Relaxed structures from a DFT study of Sn substituting for Al at the (211) twin boundary in θ-CuAl2

They can include metastable forms and reference structures, such as a clean host or a free molecule. Learned potentials proposed many of the starting structures, and made any amorphous part.

A periodic cell (Al95Cu48Sn), relaxed in r2SCAN with the first 24 atoms held:
144
Lattice="6.8402 -4.8015 0 1.689 9.603 0 0 0 28.1067" pbc="T T T"
Cu 1.464 2.077 0.713
Cu 2.308 6.878 0.713
Al 4.456 -0.753 1.02
Al 5.3 4.048 1.02
Al 5.98 -3.622 1.318
Al 6.825 1.18 1.318
Al 1.536 -0.371 1.495
Al 2.381 4.43 1.495
Al 3.8 1.877 1.702
Al 4.644 6.678 1.702
Cu 6.787 -1.255 1.821
Cu 7.631 3.546 1.821
Cu 1.587 2.341 26.371
Cu 2.431 7.142 26.371
Al 5.429 0.671 26.752
Al 6.273 5.473 26.752
Al 0.71 0.084 27.033
Al 1.554 4.885 27.033
Al 2.979 -1.721 27.088
Al 3.823 3.08 27.088
Al 6.177 -1.979 27.387
Al 7.022 2.823 27.387
Cu 3.087 0.707 27.653
Cu 3.932 5.509 27.653
Cu 5.324 0.293 3.053
Cu 6.169 5.093 3.053
Al 1.452 2.052 3.261
Al 2.297 6.851 3.261
Al 5.308 -2.192 3.702
Al 3.005 -0.576 3.671
Al 6.153 2.609 3.704
Al 3.849 4.224 3.671
Al 7.633 -0.092 4.001
Al 8.478 4.71 3.998
Cu 3.802 1.754 4.234
Cu 4.647 6.555 4.231
Cu 2.292 3.211 5.394
Cu 3.137 8.013 5.393
Al 5.298 0.221 5.602
Al 6.14 5.022 5.601
Al 6.798 -2.437 5.918
Al 7.643 2.363 5.92
Al 2.306 0.744 6.048
Al 3.15 5.546 6.044
Al 3.807 -1.897 6.333
Al 4.649 2.904 6.335
Cu 8.484 4.69 6.545
Cu 7.641 -0.112 6.551
Cu 5.298 -3.44 7.712
Cu 6.146 1.362 7.716
Al 2.291 3.146 7.946
Al 3.133 7.946 7.939
Al 6.13 -1.117 8.335
Al 3.799 0.505 8.27
Al 6.969 3.69 8.333
Al 4.641 5.306 8.268
Al 0.802 1.016 8.671
Al 1.658 5.813 8.677
Cu 3.789 -1.965 8.877
Cu 4.634 2.838 8.875
Cu 2.292 -0.523 10.07
Cu 3.148 4.284 10.082
Al 5.282 -3.484 10.241
Al 6.158 1.325 10.236
Al 0.797 3.425 10.536
Al 1.656 8.211 10.519
Al 3.136 1.814 10.687
Al 4.023 6.597 10.719
Al 4.635 -0.77 10.979
Al 5.49 4.017 10.997
Cu 0.785 0.927 11.226
Cu 1.655 5.724 11.243
Cu 6.087 -2.324 12.282
Cu 7.006 2.497 12.289
Al 2.24 -0.703 12.604
Al 3.141 4.157 12.663
Al 4.794 1.707 12.793
Al 7.006 -0.055 12.997
Al 7.865 4.735 12.988
Al 5.55 6.507 13.011
Al 1.464 2.094 13.248
Al 2.377 6.791 13.345
Cu 4.622 -0.736 13.515
Cu 5.467 4.074 13.579
Cu 6.217 -2.068 14.756
Cu 7.055 2.666 14.756
Sn 3.235 0.847 14.982
Al 4.071 5.534 15.058
Al 1.677 3.612 15.425
Al 6.966 5.156 15.532
Al 2.47 8.404 15.451
Al 6.21 0.352 15.618
Al 3.889 -1.924 15.756
Al 4.804 2.99 15.799
Cu 0.813 1.252 15.95
Cu 1.762 6.044 15.896
Cu 2.349 -0.289 17.14
Cu 3.217 4.501 17.127
Al 6.217 -2.023 17.339
Al 7.096 2.736 17.345
Al 5.542 5.372 17.744
Al 4.696 0.579 17.793
Al 2.354 2.206 17.839
Al 3.231 6.985 17.78
Al 0.038 0.085 18.097
Al 0.915 4.887 18.103
Cu 3.883 -1.752 18.299
Cu 4.736 3.043 18.317
Cu 5.396 -3.203 19.476
Cu 6.258 1.599 19.495
Al 2.397 -0.21 19.686
Al 3.248 4.587 19.69
Al 0.884 2.453 20.038
Al 1.754 7.25 20.008
Al 5.389 -0.741 20.139
Al 6.236 4.064 20.13
Al 3.896 1.903 20.434
Al 4.736 6.71 20.424
Cu 0.056 0.121 20.638
Cu 0.906 4.925 20.649
Cu 2.407 3.453 21.811
Cu 3.249 8.253 21.805
Al 5.408 -3.13 22.031
Al 6.258 1.672 22.042
Al 3.905 -0.494 22.371
Al 1.574 1.124 22.424
Al 4.753 4.308 22.368
Al 2.422 5.927 22.425
Al 6.898 -1.001 22.771
Al 7.743 3.804 22.768
Cu 3.912 1.975 22.973
Cu 4.756 6.778 22.972
Cu 5.401 0.535 24.178
Cu 6.245 5.338 24.177
Al 2.416 3.504 24.335
Al 3.26 8.305 24.333
Al 6.893 -3.391 24.612
Al 7.737 1.41 24.615
Al 4.527 -1.793 24.822
Al 5.372 3.01 24.822
Al 3.07 0.803 25.094
Al 3.916 5.607 25.094
Cu 6.906 -0.91 25.317
Cu 7.752 3.892 25.316

A periodic cell (Al95Cu48Sn), relaxed in r2SCAN with the first 24 atoms held:
144
Lattice="6.8402 -4.8015 0 1.689 9.603 0 0 0 28.1067" pbc="T T T"
Cu 1.464 2.077 0.713
Cu 2.308 6.878 0.713
Al 4.456 -0.753 1.02
Al 5.3 4.048 1.02
Al 5.98 -3.622 1.318
Al 6.825 1.18 1.318
Al 1.536 -0.371 1.495
Al 2.381 4.43 1.495
Al 3.8 1.877 1.702
Al 4.644 6.678 1.702
Cu 6.787 -1.255 1.821
Cu 7.631 3.546 1.821
Cu 1.587 2.341 26.371
Cu 2.431 7.142 26.371
Al 5.429 0.671 26.752
Al 6.273 5.473 26.752
Al 0.71 0.084 27.033
Al 1.554 4.885 27.033
Al 2.979 -1.721 27.088
Al 3.823 3.08 27.088
Al 6.177 -1.979 27.387
Al 7.022 2.823 27.387
Cu 3.087 0.707 27.653
Cu 3.932 5.509 27.653
Cu 5.323 0.29 3.054
Cu 6.167 5.091 3.054
Al 1.45 2.048 3.26
Al 2.296 6.849 3.262
Al 5.306 -2.194 3.704
Al 3.002 -0.581 3.674
Al 6.15 2.607 3.704
Al 3.846 4.221 3.672
Al 7.631 -0.095 4.002
Al 8.476 4.707 4.003
Cu 3.799 1.75 4.234
Cu 4.644 6.551 4.234
Cu 2.286 3.205 5.393
Cu 3.132 8.007 5.396
Al 5.29 0.212 5.603
Al 6.136 5.017 5.604
Al 6.79 -2.445 5.923
Al 7.636 2.357 5.923
Al 2.298 0.739 6.047
Al 3.144 5.541 6.047
Al 3.8 -1.906 6.341
Al 4.644 2.898 6.335
Cu 7.634 -0.12 6.551
Cu 8.478 4.683 6.553
Cu 5.291 -3.45 7.722
Cu 6.135 1.351 7.716
Al 2.279 3.134 7.944
Al 3.127 7.935 7.946
Al 6.121 -1.125 8.34
Al 3.787 0.489 8.265
Al 6.961 3.677 8.337
Al 4.632 5.298 8.274
Al 0.796 1.001 8.682
Al 1.643 5.805 8.677
Cu 3.783 -1.976 8.887
Cu 4.623 2.828 8.871
Cu 2.285 -0.54 10.085
Cu 3.133 4.275 10.082
Al 6.13 1.306 10.24
Al 5.281 -3.495 10.256
Al 0.791 3.404 10.537
Al 1.638 8.195 10.532
Al 3.113 1.8 10.656
Al 4.011 6.594 10.733
Al 4.629 -0.802 11.004
Al 5.473 3.997 10.984
Cu 0.78 0.909 11.238
Cu 1.633 5.718 11.235
Cu 6.113 -2.336 12.304
Cu 6.946 2.459 12.304
Al 2.268 -0.671 12.649
Al 3.105 4.146 12.66
Al 4.683 1.656 12.817
Al 6.997 -0.075 12.974
Al 7.834 4.729 12.967
Al 5.565 6.533 13.005
Al 1.522 1.998 13.313
Al 2.365 6.79 13.31
Cu 5.46 4.109 13.517
Cu 4.63 -0.712 13.576
Cu 7.176 2.804 14.74
Cu 6.246 -2.094 14.754
Al 3.19 0.671 14.977
Al 4.084 5.612 15.058
Al 1.69 3.647 15.393
Al 2.61 8.437 15.37
Al 6.202 0.308 15.58
Al 7.061 5.216 15.568
Sn 4.705 2.852 15.682
Al 3.928 -1.871 15.764
Cu 0.95 1.284 15.896
Cu 1.76 6.078 15.888
Cu 2.41 -0.259 17.118
Cu 3.212 4.561 17.146
Al 6.257 -2.045 17.334
Al 7.158 2.794 17.359
Al 5.564 5.41 17.749
Al 4.715 0.566 17.782
Al 2.362 2.213 17.83
Al 3.25 7.029 17.774
Al 0.1 0.13 18.087
Al 0.899 4.909 18.079
Cu 3.906 -1.741 18.312
Cu 4.742 3.076 18.333
Cu 5.415 -3.191 19.486
Cu 6.264 1.616 19.474
Al 2.414 -0.205 19.687
Al 3.249 4.605 19.69
Al 0.896 2.461 20.036
Al 1.765 7.259 20.004
Al 5.403 -0.728 20.143
Al 6.249 4.08 20.13
Al 3.901 1.912 20.428
Al 4.749 6.718 20.427
Cu 0.067 0.127 20.638
Cu 0.912 4.938 20.636
Cu 2.412 3.46 21.805
Cu 3.257 8.26 21.803
Al 5.419 -3.122 22.036
Al 6.258 1.68 22.03
Al 3.912 -0.488 22.37
Al 1.58 1.131 22.423
Al 4.756 4.313 22.365
Al 2.426 5.933 22.419
Al 6.904 -0.989 22.767
Al 7.748 3.809 22.766
Cu 3.916 1.982 22.972
Cu 4.761 6.783 22.971
Cu 5.404 0.541 24.176
Cu 6.248 5.341 24.176
Al 2.417 3.506 24.333
Al 3.262 8.307 24.334
Al 6.896 -3.389 24.612
Al 7.742 1.412 24.61
Al 4.529 -1.788 24.822
Al 5.373 3.014 24.822
Al 3.073 0.807 25.093
Al 3.917 5.609 25.093
Cu 6.908 -0.907 25.315
Cu 7.753 3.893 25.314

A periodic cell (Al95Cu48Sn), relaxed in r2SCAN with the first 24 atoms held:
144
Lattice="6.8402 -4.8015 0 1.689 9.603 0 0 0 28.1067" pbc="T T T"
Cu 1.464 2.077 0.713
Cu 2.308 6.878 0.713
Al 4.456 -0.753 1.02
Al 5.3 4.048 1.02
Al 5.98 -3.622 1.318
Al 6.825 1.18 1.318
Al 1.536 -0.371 1.495
Al 2.381 4.43 1.495
Al 3.8 1.877 1.702
Al 4.644 6.678 1.702
Cu 6.787 -1.255 1.821
Cu 7.631 3.546 1.821
Cu 1.587 2.341 26.371
Cu 2.431 7.142 26.371
Al 5.429 0.671 26.752
Al 6.273 5.473 26.752
Al 0.71 0.084 27.033
Al 1.554 4.885 27.033
Al 2.979 -1.721 27.088
Al 3.823 3.08 27.088
Al 6.177 -1.979 27.387
Al 7.022 2.823 27.387
Cu 3.087 0.707 27.653
Cu 3.932 5.509 27.653
Cu 5.327 0.29 3.056
Cu 6.171 5.092 3.055
Al 1.456 2.051 3.262
Al 2.299 6.851 3.262
Al 5.313 -2.194 3.708
Al 3.008 -0.576 3.67
Al 6.156 2.607 3.706
Al 3.85 4.224 3.67
Al 7.635 -0.095 4.006
Al 8.483 4.71 3.998
Cu 3.807 1.753 4.235
Cu 4.652 6.558 4.231
Cu 2.294 3.206 5.397
Cu 3.142 8.016 5.392
Al 5.301 0.222 5.61
Al 6.147 5.023 5.603
Al 6.8 -2.438 5.93
Al 7.646 2.358 5.917
Al 3.133 5.549 6.018
Al 2.318 0.744 6.054
Al 3.807 -1.897 6.344
Al 4.656 2.902 6.339
Cu 8.497 4.694 6.547
Cu 7.642 -0.115 6.562
Cu 5.295 -3.448 7.723
Cu 6.147 1.356 7.736
Al 2.285 3.136 7.95
Al 3.141 7.949 7.951
Al 4.608 5.324 8.22
Al 3.796 0.501 8.294
Al 7.003 3.671 8.304
Al 6.135 -1.117 8.352
Al 0.816 1.003 8.69
Al 1.653 5.825 8.693
Cu 3.782 -1.964 8.897
Cu 4.621 2.826 8.873
Cu 2.304 -0.505 10.113
Cu 3.107 4.273 10.083
Al 5.379 -3.348 10.224
Al 6.144 1.262 10.274
Al 0.798 3.404 10.573
Al 1.683 8.198 10.555
Al 3.993 6.659 10.749
Al 3.162 1.794 10.773
Sn 5.559 4.127 11.013
Al 4.617 -0.787 11.064
Cu 0.781 0.918 11.279
Cu 1.651 5.719 11.273
Cu 6.101 -2.33 12.35
Cu 6.993 2.445 12.368
Al 2.286 -0.626 12.708
Al 3.084 4.13 12.746
Al 6.989 -0.071 13.005
Al 4.722 1.733 13.081
Al 7.933 4.716 13.108
Al 5.553 6.578 13.118
Al 2.406 6.8 13.343
Al 1.512 1.995 13.358
Cu 4.611 -0.681 13.638
Cu 5.464 4.123 13.67
Cu 6.208 -2.088 14.795
Cu 7.068 2.721 14.802
Al 3.228 0.769 15.109
Al 4.072 5.565 15.115
Al 1.69 3.617 15.413
Al 2.546 8.409 15.43
Al 6.149 0.371 15.576
Al 6.982 5.175 15.607
Al 3.882 -1.862 15.794
Al 4.727 2.927 15.789
Cu 0.89 1.248 15.893
Cu 1.741 6.052 15.899
Cu 2.361 -0.283 17.141
Cu 3.201 4.512 17.14
Al 6.231 -2.046 17.343
Al 7.077 2.755 17.346
Al 4.686 0.582 17.758
Al 2.372 2.196 17.787
Al 5.518 5.386 17.773
Al 3.216 6.997 17.795
Al 0.05 0.095 18.093
Al 0.892 4.892 18.09
Cu 3.882 -1.745 18.324
Cu 4.726 3.053 18.322
Cu 5.397 -3.201 19.485
Cu 6.242 1.6 19.482
Al 2.39 -0.207 19.692
Al 3.233 4.592 19.69
Al 0.893 2.449 20.011
Al 1.737 7.251 20.013
Al 5.384 -0.735 20.135
Al 6.229 4.065 20.136
Al 3.886 1.907 20.429
Al 4.73 6.709 20.431
Cu 0.049 0.122 20.64
Cu 0.894 4.923 20.639
Cu 2.397 3.452 21.805
Cu 3.24 8.253 21.805
Al 5.404 -3.129 22.035
Al 6.249 1.673 22.034
Al 3.897 -0.491 22.371
Al 1.568 1.125 22.421
Al 4.743 4.31 22.37
Al 2.412 5.926 22.421
Al 6.892 -0.997 22.769
Al 7.736 3.804 22.769
Cu 3.906 1.978 22.971
Cu 4.751 6.779 22.972
Cu 5.397 0.538 24.177
Cu 6.242 5.34 24.177
Al 2.411 3.507 24.332
Al 3.256 8.307 24.332
Al 6.891 -3.391 24.613
Al 7.736 1.41 24.613
Al 4.524 -1.79 24.822
Al 5.369 3.011 24.821
Al 3.068 0.804 25.094
Al 3.913 5.606 25.094
Cu 6.904 -0.909 25.315
Cu 7.749 3.893 25.316

A periodic cell (Al95Cu48Sn), relaxed in r2SCAN with the first 24 atoms held:
144
Lattice="6.8402 -4.8015 0 1.689 9.603 0 0 0 28.1067" pbc="T T T"
Cu 1.464 2.077 0.713
Cu 2.308 6.878 0.713
Al 4.456 -0.753 1.02
Al 5.3 4.048 1.02
Al 5.98 -3.622 1.318
Al 6.825 1.18 1.318
Al 1.536 -0.371 1.495
Al 2.381 4.43 1.495
Al 3.8 1.877 1.702
Al 4.644 6.678 1.702
Cu 6.787 -1.255 1.821
Cu 7.631 3.546 1.821
Cu 1.587 2.341 26.371
Cu 2.431 7.142 26.371
Al 5.429 0.671 26.752
Al 6.273 5.473 26.752
Al 0.71 0.084 27.033
Al 1.554 4.885 27.033
Al 2.979 -1.721 27.088
Al 3.823 3.08 27.088
Al 6.177 -1.979 27.387
Al 7.022 2.823 27.387
Cu 3.087 0.707 27.653
Cu 3.932 5.509 27.653
Cu 5.325 0.297 3.054
Cu 6.169 5.098 3.053
Al 1.455 2.059 3.263
Al 2.298 6.86 3.262
Al 5.31 -2.187 3.703
Al 3.006 -0.567 3.673
Al 6.153 2.615 3.704
Al 3.85 4.234 3.673
Al 7.635 -0.085 4
Al 8.479 4.718 3.998
Cu 3.804 1.763 4.236
Cu 4.648 6.565 4.233
Cu 2.296 3.226 5.398
Cu 3.138 8.025 5.394
Al 5.301 0.235 5.606
Al 6.143 5.039 5.604
Al 6.8 -2.417 5.921
Al 7.643 2.382 5.92
Al 2.309 0.758 6.052
Al 3.156 5.561 6.052
Al 3.805 -1.881 6.335
Al 4.653 2.92 6.338
Cu 8.487 4.711 6.546
Cu 7.647 -0.091 6.551
Cu 5.3 -3.412 7.714
Cu 6.147 1.383 7.717
Al 3.143 7.972 7.944
Al 2.3 3.173 7.951
Al 6.129 -1.087 8.335
Al 3.799 0.53 8.28
Al 6.962 3.715 8.317
Al 4.646 5.334 8.279
Al 0.813 1.039 8.659
Al 1.658 5.837 8.677
Cu 3.79 -1.935 8.883
Cu 4.638 2.861 8.883
Cu 2.304 -0.497 10.102
Cu 3.157 4.314 10.094
Al 5.29 -3.442 10.238
Al 6.148 1.345 10.247
Al 0.818 3.478 10.534
Al 1.655 8.226 10.481
Al 3.212 1.838 10.739
Al 4.037 6.637 10.74
Al 4.649 -0.746 11.003
Al 5.489 4.033 11.003
Cu 0.834 1.016 11.184
Cu 1.661 5.774 11.247
Cu 6.137 -2.231 12.286
Cu 6.958 2.479 12.303
Al 2.345 -0.599 12.665
Al 3.165 4.224 12.664
Al 4.73 1.735 13.042
Al 5.521 6.582 13.031
Al 7.063 -0.017 13.052
Sn 7.92 4.805 13.109
Al 1.64 2.087 13.263
Al 2.43 6.802 13.336
Cu 4.654 -0.692 13.607
Cu 5.434 4.093 13.626
Cu 6.233 -2.117 14.77
Cu 7.006 2.603 14.786
Al 3.22 0.742 15.068
Al 4.103 5.553 15.115
Al 1.692 3.564 15.429
Al 2.525 8.339 15.482
Al 6.119 0.31 15.591
Al 6.96 5.108 15.702
Al 3.905 -1.882 15.765
Al 4.713 2.899 15.781
Cu 0.884 1.2 15.893
Cu 1.735 5.997 15.878
Cu 2.369 -0.315 17.125
Cu 3.199 4.482 17.132
Al 6.232 -2.091 17.335
Al 7.07 2.699 17.341
Al 4.676 0.557 17.768
Al 2.37 2.159 17.792
Al 5.48 5.365 17.819
Al 3.208 6.962 17.806
Al 0.052 0.046 18.098
Al 0.888 4.85 18.09
Cu 3.885 -1.771 18.315
Cu 4.725 3.024 18.32
Cu 5.399 -3.228 19.483
Cu 6.241 1.569 19.484
Al 2.393 -0.233 19.684
Al 3.233 4.566 19.689
Al 0.896 2.423 20.011
Al 1.734 7.226 20.016
Al 5.384 -0.763 20.134
Al 6.228 4.034 20.143
Al 3.886 1.882 20.431
Al 4.731 6.685 20.431
Cu 0.05 0.098 20.64
Cu 0.894 4.897 20.64
Cu 2.398 3.431 21.805
Cu 3.243 8.232 21.802
Al 5.405 -3.149 22.033
Al 6.25 1.652 22.034
Al 3.9 -0.507 22.369
Al 1.569 1.104 22.422
Al 4.744 4.294 22.373
Al 2.413 5.906 22.421
Al 6.891 -1.016 22.771
Al 7.736 3.785 22.77
Cu 3.907 1.963 22.974
Cu 4.752 6.765 22.972
Cu 5.397 0.526 24.177
Cu 6.242 5.329 24.178
Al 2.414 3.498 24.33
Al 3.257 8.298 24.329
Al 6.892 -3.397 24.613
Al 7.737 1.404 24.613
Al 4.524 -1.8 24.821
Al 5.369 3.001 24.822
Al 3.067 0.796 25.096
Al 3.912 5.599 25.095
Cu 6.906 -0.914 25.316
Cu 7.75 3.887 25.315

A slab (Al95Cu48Sn), relaxed in r2SCAN with the first 24 atoms held:
144
Lattice="6.8402 -4.8015 0 1.689 9.603 0 0 0 39.64" pbc="T T F"
Cu 1.571 2.317 17.955
Cu 2.416 7.118 17.955
Al 5.417 0.649 18.338
Al 6.262 5.45 18.338
Al 0.703 0.057 18.611
Al 1.547 4.858 18.611
Al 2.96 -1.743 18.666
Al 3.805 3.059 18.666
Al 6.166 -2.003 18.966
Al 7.01 2.799 18.966
Cu 3.075 0.682 19.226
Cu 3.92 5.484 19.226
Cu 1.445 2.041 20.403
Cu 2.289 6.843 20.403
Al 4.431 -0.789 20.708
Al 5.276 4.013 20.708
Al 5.963 -3.666 20.989
Al 6.808 1.135 20.989
Al 1.511 -0.405 21.178
Al 2.356 4.396 21.178
Al 3.778 1.839 21.382
Al 4.623 6.64 21.382
Cu 6.763 -1.296 21.505
Cu 7.607 3.505 21.505
Cu 6.273 -1.973 6.477
Cu 7.117 2.828 6.475
Al 3.361 1.128 6.884
Al 4.204 5.929 6.88
Al 6.204 0.477 6.979
Al 7.048 5.278 6.979
Al 1.709 3.535 7.051
Al 2.552 8.336 7.051
Al 4.052 -1.526 7.245
Al 4.897 3.278 7.243
Cu 0.913 1.22 7.472
Cu 1.757 6.021 7.469
Cu 2.391 -0.258 8.719
Cu 3.235 4.544 8.719
Al 6.267 -2.082 8.967
Al 7.111 2.719 8.966
Al 4.767 0.569 9.299
Al 5.61 5.371 9.298
Al 2.396 2.203 9.423
Al 3.241 7.004 9.422
Al 0.069 0.075 9.653
Al 0.914 4.877 9.653
Cu 3.917 -1.746 9.847
Cu 4.761 3.055 9.846
Cu 5.396 -3.218 11.07
Cu 6.242 1.583 11.069
Al 2.409 -0.237 11.268
Al 3.253 4.564 11.267
Al 0.892 2.426 11.59
Al 1.737 7.228 11.589
Al 5.387 -0.746 11.686
Al 6.232 4.055 11.685
Al 3.904 1.905 11.991
Al 4.748 6.706 11.991
Cu 0.054 0.096 12.216
Cu 0.898 4.897 12.217
Cu 2.398 3.427 13.382
Cu 3.242 8.228 13.381
Al 5.398 -3.161 13.614
Al 6.243 1.641 13.614
Al 3.896 -0.515 13.931
Al 4.741 4.287 13.931
Al 1.566 1.103 13.999
Al 2.41 5.906 13.999
Al 6.888 -1.026 14.344
Al 7.734 3.775 14.344
Cu 3.904 1.956 14.551
Cu 4.748 6.757 14.55
Cu 5.387 0.51 15.749
Cu 6.232 5.311 15.749
Al 2.401 3.473 15.912
Al 3.247 8.275 15.912
Al 6.88 -3.412 16.191
Al 7.723 1.389 16.192
Al 4.513 -1.814 16.405
Al 5.358 2.986 16.406
Al 3.059 0.782 16.672
Al 3.904 5.585 16.671
Cu 6.894 -0.93 16.895
Cu 7.739 3.871 16.895
Cu 5.306 0.253 22.734
Cu 6.148 5.056 22.739
Al 1.433 2.007 22.948
Al 2.28 6.81 22.947
Al 5.286 -2.232 23.384
Al 2.982 -0.618 23.355
Al 6.13 2.568 23.384
Al 3.827 4.184 23.355
Al 7.61 -0.13 23.69
Al 8.455 4.667 23.693
Cu 3.783 1.709 23.915
Cu 4.626 6.512 23.928
Cu 2.271 3.169 25.08
Cu 3.116 7.971 25.089
Al 5.275 0.167 25.29
Al 6.127 4.973 25.294
Al 6.773 -2.487 25.616
Al 7.619 2.318 25.613
Al 2.281 0.703 25.727
Al 3.122 5.503 25.739
Al 3.785 -1.951 26.033
Al 4.63 2.843 26.019
Cu 7.613 -0.16 26.237
Cu 8.463 4.642 26.247
Cu 5.282 -3.496 27.429
Cu 6.124 1.305 27.414
Al 2.272 3.099 27.634
Al 3.118 7.933 27.659
Al 3.763 0.469 27.966
Al 4.621 5.257 27.961
Al 6.117 -1.162 28.056
Al 6.968 3.633 28.057
Al 0.781 0.986 28.403
Al 1.632 5.771 28.361
Cu 3.769 -2.004 28.564
Cu 4.623 2.782 28.552
Cu 2.282 -0.523 29.797
Cu 3.124 4.243 29.76
Al 5.284 -3.522 29.987
Al 6.137 1.282 29.983
Al 0.781 3.393 30.251
Al 3.972 6.572 30.318
Al 1.625 8.222 30.25
Al 3.123 1.793 30.374
Al 4.637 -0.865 30.655
Al 5.472 3.913 30.653
Cu 1.617 5.725 30.915
Cu 0.781 0.976 30.979
Cu 6.063 -2.372 32.128
Cu 7 2.443 32.171
Al 3.138 4.208 32.32
Al 2.403 -0.371 32.377
Al 6.919 -0.061 32.579
Al 4.635 1.661 32.629
Al 7.744 4.757 32.633
Al 5.384 6.479 32.633
Al 2.6 7.03 32.764
Cu 5.427 4.04 33.121
Cu 4.631 -0.759 33.151
Sn 1.479 2.126 33.549

A slab (Al95Cu48Sn), relaxed in r2SCAN with the first 24 atoms held:
144
Lattice="6.8402 -4.8015 0 1.689 9.603 0 0 0 39.64" pbc="T T F"
Cu 1.571 2.317 17.955
Cu 2.416 7.118 17.955
Al 5.417 0.649 18.338
Al 6.262 5.45 18.338
Al 0.703 0.057 18.611
Al 1.547 4.858 18.611
Al 2.96 -1.743 18.666
Al 3.805 3.059 18.666
Al 6.166 -2.003 18.966
Al 7.01 2.799 18.966
Cu 3.075 0.682 19.226
Cu 3.92 5.484 19.226
Cu 1.445 2.041 20.403
Cu 2.289 6.843 20.403
Al 4.431 -0.789 20.708
Al 5.276 4.013 20.708
Al 5.963 -3.666 20.989
Al 6.808 1.135 20.989
Al 1.511 -0.405 21.178
Al 2.356 4.396 21.178
Al 3.778 1.839 21.382
Al 4.623 6.64 21.382
Cu 6.763 -1.296 21.505
Cu 7.607 3.505 21.505
Cu 6.271 -1.974 6.476
Cu 7.116 2.828 6.477
Al 3.359 1.126 6.884
Al 4.202 5.928 6.881
Al 6.202 0.476 6.981
Al 7.047 5.278 6.978
Al 1.706 3.535 7.051
Al 2.551 8.336 7.051
Al 4.05 -1.526 7.245
Al 4.895 3.277 7.244
Cu 0.911 1.219 7.47
Cu 1.755 6.021 7.471
Cu 2.389 -0.258 8.72
Cu 3.233 4.544 8.719
Al 6.266 -2.082 8.966
Al 7.11 2.72 8.967
Al 4.764 0.568 9.3
Al 5.609 5.37 9.298
Al 2.394 2.203 9.424
Al 3.239 7.004 9.423
Al 0.068 0.075 9.653
Al 0.913 4.877 9.654
Cu 3.915 -1.746 9.847
Cu 4.76 3.055 9.847
Cu 5.396 -3.218 11.069
Cu 6.24 1.584 11.07
Al 2.408 -0.237 11.268
Al 3.252 4.565 11.268
Al 0.89 2.427 11.591
Al 1.736 7.228 11.591
Al 5.387 -0.747 11.686
Al 6.231 4.056 11.684
Al 3.903 1.906 11.992
Al 4.747 6.706 11.991
Cu 0.052 0.096 12.217
Cu 0.897 4.898 12.218
Cu 2.396 3.428 13.382
Cu 3.241 8.229 13.382
Al 5.398 -3.161 13.614
Al 6.242 1.641 13.615
Al 3.896 -0.515 13.93
Al 4.739 4.287 13.929
Al 1.565 1.104 13.998
Al 2.409 5.905 14
Al 6.887 -1.027 14.344
Al 7.733 3.775 14.345
Cu 3.903 1.956 14.551
Cu 4.747 6.757 14.551
Cu 5.386 0.509 15.749
Cu 6.231 5.311 15.749
Al 2.4 3.473 15.912
Al 3.246 8.275 15.913
Al 6.878 -3.412 16.192
Al 7.723 1.39 16.193
Al 4.512 -1.815 16.404
Al 5.357 2.987 16.404
Al 3.059 0.782 16.672
Al 3.903 5.583 16.672
Cu 6.893 -0.931 16.895
Cu 7.738 3.872 16.895
Cu 5.308 0.254 22.739
Cu 6.152 5.057 22.738
Al 1.438 2.008 22.946
Al 2.28 6.811 22.943
Al 2.982 -0.619 23.349
Al 5.29 -2.233 23.386
Al 6.135 2.569 23.382
Al 3.828 4.182 23.353
Al 7.62 -0.134 23.687
Al 8.46 4.667 23.687
Cu 3.785 1.709 23.917
Cu 4.627 6.508 23.923
Cu 2.28 3.167 25.084
Cu 3.12 7.969 25.076
Al 5.28 0.174 25.288
Al 6.123 4.963 25.29
Al 6.782 -2.485 25.612
Al 7.625 2.316 25.613
Al 2.283 0.702 25.725
Al 3.13 5.501 25.746
Al 3.783 -1.956 26.02
Al 4.623 2.846 26.037
Cu 7.617 -0.158 26.229
Cu 8.467 4.641 26.233
Cu 5.277 -3.497 27.4
Cu 6.12 1.315 27.403
Al 2.28 3.12 27.645
Al 3.126 7.925 27.636
Al 6.109 -1.159 28.027
Al 3.772 0.474 27.966
Al 6.958 3.64 28.041
Al 4.618 5.258 27.973
Al 1.632 5.775 28.348
Al 0.787 0.976 28.358
Cu 3.773 -2.01 28.549
Cu 4.615 2.778 28.608
Cu 2.309 -0.515 29.77
Cu 3.131 4.255 29.8
Al 5.298 -3.53 29.952
Al 6.145 1.266 29.953
Al 0.79 3.401 30.2
Al 1.619 8.231 30.21
Al 3.959 6.599 30.327
Al 3.271 1.762 30.528
Al 4.669 -0.893 30.628
Al 5.487 3.955 30.681
Cu 0.797 0.957 30.918
Cu 1.586 5.771 30.881
Cu 6.112 -2.382 32.124
Cu 6.924 2.436 32.145
Al 2.383 -0.436 32.34
Al 3.234 4.519 32.377
Al 6.934 -0.059 32.584
Al 7.762 4.745 32.569
Al 5.394 6.497 32.615
Al 1.648 2.35 32.797
Al 2.484 7.103 32.791
Cu 4.632 -0.816 33.142
Cu 5.486 4.11 33.192
Sn 4.424 1.749 33.39
